Relaxed structures: P63mc CdS(0001)A on R-3m RbLaS2(0001)

4 cells of CdS(0001)A on 4 of RbLaS2(0001), with [2-1-10] along [1-210]; the film is strained by +3.5% and +3.5% in the plane and −3.4% along its normal. The learned potential PET-MAD placed the film on the substrate, for up to three pairs of terminations. DFT then relaxed up to 6 Å on each side of the interface, with the rest of the substrate held and the rest of the film rigid, and the same atoms of each slab alone.

The interface (28 Cd, 12 La, 12 Rb and 52 S atoms), relaxed in r2SCAN+rVV10:
104
Lattice="-8.5906 0 0 4.2953 -7.4397 0 0 0 60.48" pbc="T T F"
Rb -2.185 -3.741 7.733
Rb -4.333 -0.021 7.733
S -0.038 -4.979 9.685
S -4.275 -4.946 9.747
S -2.186 -1.259 9.685
S -6.423 -1.226 9.747
La 2.159 -6.192 11.191
La 0.011 -2.472 11.191
La -2.172 -6.21 11.276
La -4.32 -2.49 11.276
S 0.022 -7.424 12.766
S -2.126 -3.704 12.766
S 2.119 -3.734 12.759
S -0.028 -0.014 12.759
Rb -4.295 -4.96 15
Rb 0 -4.96 15
Rb -6.443 -1.24 15
Rb -2.148 -1.24 15
S -2.148 -6.2 17.276
S 2.148 -6.2 17.276
S -4.295 -2.48 17.276
S 0 -2.48 17.276
La -2.148 -3.72 18.803
La 2.148 -3.72 18.803
La -4.295 0 18.803
La 0 0 18.803
S -4.295 -4.96 20.33
S 0 -4.96 20.33
S -6.443 -1.24 20.33
S -2.148 -1.24 20.33
Rb -2.148 -6.2 22.607
Rb 2.148 -6.2 22.607
Rb -4.295 -2.48 22.607
Rb 0 -2.48 22.607
S 4.291 -7.438 24.871
S 2.132 -3.725 24.903
S 0.075 -7.372 24.961
S -2.056 -3.68 24.962
La -4.267 -4.956 26.412
La -6.429 -1.21 26.412
La -2.093 -1.202 26.481
La 0.052 -4.923 26.558
S -4.295 -2.474 27.726
S -2.139 -6.188 27.875
S 2.238 -6.152 28.183
S 0.081 -2.414 28.184
Rb -2.442 -3.67 29.886
Rb -4.408 -0.269 29.886
Cd 2.522 -6.005 30.891
Cd 0.346 -2.229 30.886
S 0.122 -4.88 31.709
S -1.78 -1.016 31.661
S -4.234 -4.776 32.042
S -6.263 -1.261 32.044
Cd -2.256 -6.25 32.228
Cd -1.947 -1.116 34.159
Cd 0.221 -4.824 34.27
Cd -4.269 -4.809 34.564
Cd -6.307 -1.281 34.564
S -1.997 -6.102 35.084
S 2.236 -6.143 35.154
S 0.083 -2.416 35.154
S -4.062 -2.335 35.167
Cd -2.015 -6.106 37.683
Cd 2.28 -6.106 37.683
Cd -4.163 -2.386 37.683
Cd 0.132 -2.386 37.683
S -4.162 -4.866 38.391
S 0.133 -4.866 38.391
S -6.31 -1.146 38.391
S -2.015 -1.146 38.391
Cd -4.16 -4.867 40.948
Cd 0.135 -4.867 40.948
Cd -6.308 -1.147 40.948
Cd -2.013 -1.147 40.948
S -2.013 -6.107 41.654
S 2.282 -6.107 41.654
S -4.161 -2.387 41.654
S 0.134 -2.387 41.654
Cd -2.015 -6.106 44.211
Cd 2.28 -6.106 44.211
Cd -4.163 -2.386 44.211
Cd 0.132 -2.386 44.211
S -4.162 -4.866 44.919
S 0.133 -4.866 44.919
S -6.31 -1.146 44.919
S -2.015 -1.146 44.919
Cd -4.16 -4.867 47.477
Cd 0.135 -4.867 47.477
Cd -6.308 -1.147 47.477
Cd -2.013 -1.147 47.477
S -2.006 -6.102 48.091
S 2.277 -6.104 48.09
S 0.133 -2.397 48.093
S -4.162 -2.386 48.319
Cd -1.827 -5.991 50.607
Cd 2.086 -6.003 50.603
Cd 0.134 -2.606 50.607
Cd -4.165 -2.387 50.908
S -4.165 -4.982 51.43
S -6.413 -1.087 51.432
S -1.917 -1.087 51.444
S 0.135 -4.868 51.624
Cd -4.166 -7.347 52.277

The strained slab of P63mc CdS(0001)A alone (28 Cd and 28 S atoms), relaxed in r2SCAN+rVV10:
56
Lattice="-8.5906 0 0 4.2953 -7.4397 0 0 0 33.6" pbc="T T F"
Cd -2.041 -6.102 6.572
Cd 2.494 -6.1 6.573
S 0.228 -4.793 6.628
S -4.069 -4.685 6.581
Cd 0.227 -2.173 6.571
S -6.12 -1.128 6.578
S -2.013 -1.124 6.579
Cd -4.063 -4.736 9.103
Cd -6.158 -1.108 9.1
Cd -1.97 -1.108 9.101
Cd 0.232 -4.796 9.21
S -1.929 -6.043 9.871
S 2.389 -6.043 9.871
S -4.065 -2.316 9.927
S 0.229 -2.302 9.871
Cd -1.924 -6.038 12.425
Cd 2.372 -6.038 12.425
Cd -4.071 -2.318 12.425
Cd 0.224 -2.318 12.425
S -4.071 -4.798 13.133
S 0.224 -4.798 13.133
S -6.219 -1.078 13.133
S -1.923 -1.078 13.133
Cd -4.069 -4.799 15.691
Cd 0.226 -4.799 15.691
Cd -6.217 -1.079 15.691
Cd -1.921 -1.079 15.691
S -1.922 -6.039 16.397
S 2.374 -6.039 16.397
S -4.069 -2.319 16.397
S 0.226 -2.319 16.397
Cd -1.924 -6.038 18.954
Cd 2.372 -6.038 18.954
Cd -4.071 -2.318 18.954
Cd 0.224 -2.318 18.954
S -4.071 -4.798 19.661
S 0.224 -4.798 19.661
S -6.219 -1.078 19.661
S -1.923 -1.078 19.661
Cd -4.069 -4.799 22.219
Cd 0.226 -4.799 22.219
Cd -6.217 -1.079 22.219
Cd -1.921 -1.079 22.219
S -1.915 -6.034 22.833
S 2.368 -6.036 22.833
S 0.224 -2.329 22.835
S -4.071 -2.318 23.061
Cd -1.736 -5.923 25.349
Cd 2.178 -5.935 25.345
Cd 0.226 -2.538 25.349
Cd -4.074 -2.319 25.65
S -4.073 -4.914 26.173
S -6.321 -1.019 26.174
S -1.825 -1.019 26.187
S 0.227 -4.8 26.366
Cd -4.074 -7.279 27.02

The interface (28 Cd, 12 La, 12 Rb and 52 S atoms), relaxed in r2SCAN+rVV10:
104
Lattice="-8.5906 0 0 4.2953 -7.4397 0 0 0 61.44" pbc="T T F"
Rb -2.185 -3.741 6.832
Rb -4.333 -0.021 6.832
S -0.038 -4.979 8.784
S -4.275 -4.946 8.846
S -2.186 -1.259 8.784
S -6.423 -1.226 8.846
La 2.159 -6.192 10.29
La 0.011 -2.472 10.29
La -2.172 -6.21 10.375
La -4.32 -2.49 10.375
S 0.022 -7.424 11.865
S -2.126 -3.704 11.865
S 2.119 -3.734 11.858
S -0.028 -0.014 11.858
Rb -4.295 -4.96 14.099
Rb 0 -4.96 14.099
Rb -6.443 -1.24 14.099
Rb -2.148 -1.24 14.099
S -2.148 -6.2 16.375
S 2.148 -6.2 16.375
S -4.295 -2.48 16.375
S 0 -2.48 16.375
La -2.148 -3.72 17.902
La 2.148 -3.72 17.902
La -4.295 0 17.902
La 0 0 17.902
S -4.295 -4.96 19.429
S 0 -4.96 19.429
S -6.443 -1.24 19.429
S -2.148 -1.24 19.429
Rb -2.148 -6.2 21.706
Rb 2.148 -6.2 21.706
Rb -4.295 -2.48 21.706
Rb 0 -2.48 21.706
S -2.179 -3.739 23.937
S -4.33 -0.012 23.937
S -4.272 -7.423 23.961
S -6.426 -3.706 23.968
La -2.146 -1.236 25.446
La -0.001 -4.958 25.463
La -4.315 -4.971 25.557
La -6.464 -1.248 25.557
S 2.103 -6.23 26.938
S -0.049 -2.503 26.938
S -2.114 -6.179 27.019
S -4.259 -2.458 26.98
Rb -2.156 -3.668 29.148
Rb -4.255 -0.028 29.149
S -3.701 -2.138 31.517
Cd -3.323 -1.844 33.769
Cd -1.175 -5.562 34.903
Cd 3.02 -5.533 34.869
Cd 0.946 -1.949 34.875
S 0.933 -6.9 35.029
S -3.379 -6.836 35.01
S -1.277 -3.069 35.036
S -5.444 -3.067 35.076
Cd 0.919 -6.873 37.615
Cd -3.384 -6.84 37.646
Cd -5.504 -3.105 37.632
Cd -1.26 -3.098 37.617
S -1.231 -5.599 38.297
S 3.064 -5.599 38.297
S -3.379 -1.879 38.297
S 0.916 -1.879 38.297
Cd -1.234 -5.6 40.854
Cd 3.062 -5.6 40.854
Cd -3.381 -1.88 40.854
Cd 0.914 -1.88 40.854
S -3.381 -6.84 41.561
S 0.914 -6.84 41.561
S -5.529 -3.12 41.561
S -1.233 -3.12 41.561
Cd -3.379 -6.838 44.119
Cd 0.916 -6.838 44.119
Cd -5.527 -3.119 44.119
Cd -1.232 -3.119 44.119
S -1.231 -5.599 44.825
S 3.064 -5.599 44.825
S -3.379 -1.879 44.825
S 0.916 -1.879 44.825
Cd -1.234 -5.6 47.382
Cd 3.062 -5.6 47.382
Cd -3.381 -1.88 47.382
Cd 0.914 -1.88 47.382
S -3.381 -6.84 48.09
S 0.914 -6.84 48.09
S -5.529 -3.12 48.09
S -1.233 -3.12 48.09
Cd -3.401 -6.833 50.643
Cd 0.926 -6.831 50.643
Cd -5.532 -3.14 50.643
Cd -1.237 -3.122 50.642
S -1.238 -5.595 51.343
S 3.058 -5.601 51.292
S -3.378 -1.885 51.339
S 0.905 -1.886 51.342
Cd -1.241 -6.12 53.83
Cd -7.238 -1.628 53.829
Cd -3.824 -1.633 53.827
Cd 3.053 -5.601 53.866
S -3.434 -6.82 54.704
S 0.952 -6.821 54.706
S -5.533 -3.171 54.704

The strained slab of P63mc CdS(0001)A alone (28 Cd and 28 S atoms), relaxed in r2SCAN+rVV10:
56
Lattice="-8.5906 0 0 4.2953 -7.4397 0 0 0 35.84" pbc="T T F"
S -1.233 -0.644 6.89
Cd 3.061 -5.902 8.324
Cd -3.122 -1.733 8.326
Cd 0.657 -1.736 8.322
S -5.537 -3.123 8.823
Cd -1.236 -5.603 9.316
S -3.343 -6.819 9.371
S 0.872 -6.819 9.371
S -1.236 -3.17 9.371
Cd -5.543 -3.124 11.435
Cd -3.43 -6.866 11.889
Cd 0.938 -6.866 11.891
Cd -1.247 -3.083 11.89
S -1.245 -5.606 12.504
S 3.05 -5.606 12.504
S -3.392 -1.886 12.504
S 0.903 -1.886 12.504
Cd -1.247 -5.607 15.061
Cd 3.048 -5.607 15.061
Cd -3.394 -1.887 15.061
Cd 0.901 -1.887 15.061
S -3.394 -6.847 15.768
S 0.901 -6.847 15.768
S -5.542 -3.127 15.768
S -1.246 -3.127 15.768
Cd -3.392 -6.845 18.326
Cd 0.903 -6.845 18.326
Cd -5.54 -3.125 18.326
Cd -1.245 -3.125 18.326
S -1.245 -5.606 19.032
S 3.05 -5.606 19.032
S -3.392 -1.886 19.032
S 0.903 -1.886 19.032
Cd -1.247 -5.607 21.589
Cd 3.048 -5.607 21.589
Cd -3.394 -1.887 21.589
Cd 0.901 -1.887 21.589
S -3.394 -6.847 22.297
S 0.901 -6.847 22.297
S -5.542 -3.127 22.297
S -1.246 -3.127 22.297
Cd -3.414 -6.84 24.85
Cd -5.545 -3.147 24.85
Cd -1.25 -3.129 24.849
Cd 0.913 -6.838 24.85
S 3.045 -5.608 25.499
S -3.392 -1.892 25.546
S 0.892 -1.893 25.549
S -1.252 -5.601 25.55
Cd -1.255 -6.126 28.037
Cd -7.251 -1.635 28.036
Cd -3.837 -1.639 28.034
Cd 3.039 -5.607 28.073
S -3.447 -6.826 28.911
S 0.939 -6.828 28.913
S -5.546 -3.178 28.911
